Relaxed point defects in SrGeTeO6 (P312)

Each is one defect in a periodic cell, named by the atoms that it adds and removes. Nearby atoms may have rearranged, and its site needn't be the most stable one. Unless it was free, the lattice is the bulk crystal's, which may come from another functional.

Ge in place of one Sr atom (Ge9O48Sr7Te8, charge +2), loosely relaxed in r2SCAN:
72
Lattice="-5.0788 -8.7968 0 -10.1576 0 0 0 0 -10.8814" pbc="T T T"
Sr -12.731 -4.501 -10.843
Sr -7.602 -4.288 -10.849
Sr -5.315 -0.017 -10.812
O -1.812 -0.014 -9.617
O -9.17 -7.14 -9.324
O -4.097 -7.065 -9.277
O -11.694 -6.107 -9.265
O -6.629 -6.011 -9.321
O -9.52 -4.454 -9.261
O -4.472 -4.37 -9.256
O -11.743 -2.785 -9.285
O -6.655 -2.671 -9.256
O -9.171 -1.696 -9.268
O -4.085 -1.677 -9.262
O -7.009 -0.016 -9.178
Te -7.589 -7.26 -8.277
Te -12.726 -7.331 -8.167
Ge -10.168 -5.883 -8.19
Ge -5.04 -5.852 -8.219
Te -10.12 -2.95 -8.216
Te -5.113 -2.927 -8.166
Ge -2.539 -1.618 -8.196
Ge -7.656 -1.449 -8.156
O -3.034 -0.036 -7.345
O -6.02 -7.16 -7.203
O -0.983 -1.687 -7.15
O -11.12 -7.108 -7.092
O -8.585 -6.119 -7.12
O -3.518 -6.046 -7.077
O -10.74 -4.414 -7.119
O -5.716 -4.432 -7.126
O -8.58 -2.723 -7.072
O -3.525 -2.73 -7.067
O -6.073 -1.68 -7.069
O -8.25 0.001 -7.06
Sr -10.16 -8.783 -5.536
Sr -12.628 -4.422 -5.497
Sr -7.61 -4.386 -5.499
Sr -0.014 -0.006 -5.504
O -4.461 -4.353 -3.868
O -14.279 -7.148 -3.792
O -9.225 -7.127 -3.752
O -11.728 -6.042 -3.773
O -9.541 -4.393 -3.778
O -6.705 -2.721 -3.781
O -4.155 -1.609 -3.76
O -6.958 -0.004 -3.799
O -6.574 -6.119 -3.674
O -1.542 -2.668 -3.679
O -9.218 -1.596 -3.737
O -1.999 -0.012 -3.665
Ge -4.941 -5.798 -2.804
Te -12.675 -7.349 -2.703
Te -7.677 -7.282 -2.685
Ge -10.196 -5.823 -2.693
Te -10.081 -2.924 -2.689
Te -5.123 -2.938 -2.724
Ge -2.621 -1.519 -2.723
Ge -7.604 -1.419 -2.695
O -3.504 -6.043 -1.679
O -5.676 -4.473 -1.683
O -3.511 -2.758 -1.655
O -13.251 -8.794 -1.617
O -11.1 -7.063 -1.613
O -8.588 -6.013 -1.621
O -10.762 -4.333 -1.604
O -8.555 -2.693 -1.62
O -6.057 -1.711 -1.61
O -1.076 -1.526 -1.456
O -6.129 -7.345 -1.415
O -3.107 -0.015 -1.398
Ge -1.441 -0.045 -0.458

Ge in place of one Sr atom (Ge9O48Sr7Te8, charge +3, atomic moments summing to 0.8 μB), loosely relaxed in r2SCAN:
72
Lattice="-5.0788 -8.7968 0 -10.1576 0 0 0 0 -10.8814" pbc="T T T"
Sr -5.319 -0.019 -10.846
O -1.813 -0.018 -9.631
O -9.181 -7.128 -9.333
O -4.081 -7.058 -9.306
O -6.616 -6.02 -9.321
O -9.528 -4.43 -9.274
O -4.479 -4.393 -9.264
O -11.734 -2.78 -9.277
O -9.169 -1.68 -9.277
O -4.089 -1.694 -9.274
O -11.715 -6.1 -9.248
O -6.669 -2.681 -9.246
O -7.011 -0.011 -9.156
Te -7.59 -7.28 -8.303
Ge -10.141 -5.878 -8.192
Ge -5.062 -5.834 -8.193
Te -10.13 -2.956 -8.196
Te -5.106 -2.929 -8.166
Ge -2.543 -1.613 -8.206
Te -12.686 -7.328 -8.121
Ge -7.639 -1.46 -8.135
O -3.038 -0.04 -7.356
O -5.995 -7.189 -7.238
O -0.974 -1.675 -7.156
O -13.358 -8.793 -7.071
O -11.089 -7.11 -7.08
O -8.56 -6.118 -7.139
O -3.514 -6.042 -7.097
O -10.734 -4.425 -7.111
O -5.717 -4.425 -7.112
O -8.578 -2.728 -7.082
O -3.517 -2.737 -7.077
O -6.064 -1.673 -7.069
Sr -10.134 -8.792 -5.485
Sr -12.632 -4.412 -5.463
Sr -7.62 -4.386 -5.463
Sr -0.032 -0.006 -5.451
O -4.466 -4.346 -3.878
O -14.272 -7.135 -3.802
O -9.216 -7.116 -3.752
O -11.728 -6.042 -3.777
O -9.545 -4.39 -3.774
O -6.712 -2.717 -3.784
O -4.153 -1.616 -3.761
O -6.963 -0.005 -3.805
O -6.57 -6.125 -3.671
O -1.543 -2.666 -3.676
O -9.22 -1.6 -3.736
O -2.002 -0.014 -3.663
Ge -4.938 -5.788 -2.816
Te -12.675 -7.352 -2.708
Te -7.672 -7.284 -2.678
Ge -10.2 -5.822 -2.694
Te -10.084 -2.923 -2.683
Te -5.133 -2.938 -2.73
Ge -2.624 -1.521 -2.723
Ge -7.611 -1.413 -2.695
O -3.508 -6.043 -1.683
O -5.674 -4.473 -1.688
O -3.522 -2.754 -1.661
O -13.253 -8.789 -1.614
O -11.104 -7.06 -1.613
O -8.593 -6.018 -1.619
O -10.76 -4.335 -1.602
O -8.558 -2.688 -1.614
O -6.067 -1.715 -1.612
O -6.143 -7.36 -1.392
O -1.085 -1.53 -1.436
O -3.127 -0.021 -1.401
Ge -1.473 -0.057 -0.474
Sr -12.722 -4.46 -0.004
Sr -7.581 -4.309 -0.004

Ge in place of one Sr atom (Ge9O48Sr7Te8, charge +1, atomic moments summing to 0.8 μB), loosely relaxed in r2SCAN:
72
Lattice="-5.0788 -8.7968 0 -10.1576 0 0 0 0 -10.8814" pbc="T T T"
Sr -12.727 -4.462 -10.854
Sr -7.626 -4.314 -10.854
Sr -5.2 -0.013 -10.828
O -7.044 -8.795 -9.48
O -9.222 -7.108 -9.287
O -4.133 -7.095 -9.276
O -11.731 -6.074 -9.258
O -6.66 -6.027 -9.3
O -9.556 -4.427 -9.265
O -4.488 -4.387 -9.259
O -6.663 -2.691 -9.254
O -1.597 -2.739 -9.297
O -9.18 -1.675 -9.281
O -4.115 -1.675 -9.267
O -6.989 -0.008 -9.203
Te -12.736 -7.33 -8.186
Te -7.631 -7.281 -8.248
Ge -10.193 -5.856 -8.178
Ge -5.073 -5.866 -8.216
Te -10.147 -2.921 -8.222
Te -5.104 -2.931 -8.167
Ge -7.649 -1.452 -8.18
Ge -2.55 -1.53 -8.225
O -3.116 -0.019 -7.252
O -6.055 -7.147 -7.171
O -0.992 -1.641 -7.165
O -11.146 -7.093 -7.09
O -8.608 -6.083 -7.11
O -3.542 -6.061 -7.088
O -10.775 -4.382 -7.118
O -5.713 -4.428 -7.117
O -8.592 -2.714 -7.093
O -3.507 -2.723 -7.097
O -6.075 -1.681 -7.078
O -8.25 -0.006 -7.086
Sr -10.179 -8.785 -5.511
Sr -12.671 -4.436 -5.485
Sr -7.617 -4.368 -5.487
Sr -0.007 -0.001 -5.493
O -4.139 -7.13 -3.788
O -11.722 -6.079 -3.784
O -9.546 -4.437 -3.788
O -4.456 -4.375 -3.813
O -6.667 -2.717 -3.79
O -9.201 -1.661 -3.788
O -6.991 -0.016 -3.806
O -9.219 -7.179 -3.726
O -6.613 -6.077 -3.707
O -11.723 -2.714 -3.729
O -4.127 -1.598 -3.732
O -1.961 -0.014 -3.704
Te -12.699 -7.357 -2.706
Te -7.637 -7.302 -2.682
Ge -10.19 -5.865 -2.692
Ge -5.001 -5.833 -2.73
Te -10.107 -2.951 -2.707
Te -5.099 -2.933 -2.706
Ge -2.563 -1.508 -2.708
Ge -7.617 -1.446 -2.71
O -3.488 -6.042 -1.666
O -8.545 -2.74 -1.66
O -11.113 -7.114 -1.62
O -8.595 -6.057 -1.61
O -10.763 -4.384 -1.62
O -5.674 -4.441 -1.64
O -3.498 -2.726 -1.629
O -6.06 -1.687 -1.618
O -0.99 -1.614 -1.569
O -8.237 -0.019 -1.648
O -6.037 -7.21 -1.536
O -2.915 -0.009 -1.384
Ge -1.064 -0.014 -0.379

Ge in place of one Te atom (Ge9O48Sr8Te7, charge -1, atomic moments summing to 0.8 μB), loosely relaxed in r2SCAN:
72
Lattice="-5.0788 -8.7968 0 -10.1576 0 0 0 0 -10.8814" pbc="T T T"
Sr -10.186 -8.786 -10.841
Sr -5.06 -8.762 -10.832
Sr -12.685 -4.445 -10.831
Sr -7.62 -4.4 -10.845
O -9.196 -7.107 -9.255
O -4.483 -4.402 -9.254
O -9.191 -1.674 -9.257
O -12.05 -8.786 -9.201
O -14.268 -7.15 -9.219
O -11.75 -6.066 -9.221
O -6.631 -6.064 -9.236
O -9.557 -4.415 -9.237
O -6.678 -2.711 -9.232
O -1.589 -2.723 -9.238
O -4.115 -1.667 -9.237
O -1.94 -0.009 -9.241
Ge -12.702 -7.328 -8.162
Te -7.62 -7.314 -8.165
Ge -10.224 -5.889 -8.162
Ge -5.017 -5.904 -8.164
Te -10.151 -2.937 -8.163
Te -5.098 -2.942 -8.161
Ge -2.547 -1.465 -8.164
Ge -7.634 -1.397 -8.16
O -13.319 -8.782 -7.103
O -11.116 -7.161 -7.12
O -6.045 -7.119 -7.074
O -13.641 -6.057 -7.111
O -8.608 -6.062 -7.093
O -10.76 -4.399 -7.067
O -5.685 -4.425 -7.091
O -8.576 -2.711 -7.087
O -3.503 -2.721 -7.087
O -6.062 -1.68 -7.071
O -0.98 -1.664 -7.088
O -3.155 -0.007 -7.09
Sr -15.191 -8.79 -5.494
Sr -10.184 -8.778 -5.486
Sr -12.717 -4.435 -5.496
Sr -7.621 -4.397 -5.481
O -9.205 -7.122 -3.801
O -4.124 -7.117 -3.799
O -11.723 -6.065 -3.801
O -6.65 -6.059 -3.799
O -9.545 -4.408 -3.799
O -4.47 -4.41 -3.798
O -6.665 -2.727 -3.797
O -1.589 -2.73 -3.799
O -9.184 -1.664 -3.797
O -4.11 -1.659 -3.795
O -7.011 -0.014 -3.797
O -1.921 -0.012 -3.8
Te -12.698 -7.332 -2.722
Te -7.619 -7.334 -2.725
Ge -10.156 -5.863 -2.724
Ge -5.085 -5.862 -2.723
Te -10.161 -2.932 -2.721
Te -5.077 -2.932 -2.72
Ge -7.619 -1.472 -2.72
Ge -2.539 -1.467 -2.723
O -11.113 -7.119 -1.647
O -6.035 -7.121 -1.648
O -8.591 -6.062 -1.647
O -3.518 -6.067 -1.645
O -10.77 -4.411 -1.646
O -5.694 -4.409 -1.645
O -8.573 -2.729 -1.645
O -3.49 -2.732 -1.646
O -6.054 -1.665 -1.643
O -0.971 -1.659 -1.646
O -8.226 -0.013 -1.642
O -3.157 -0.012 -1.648
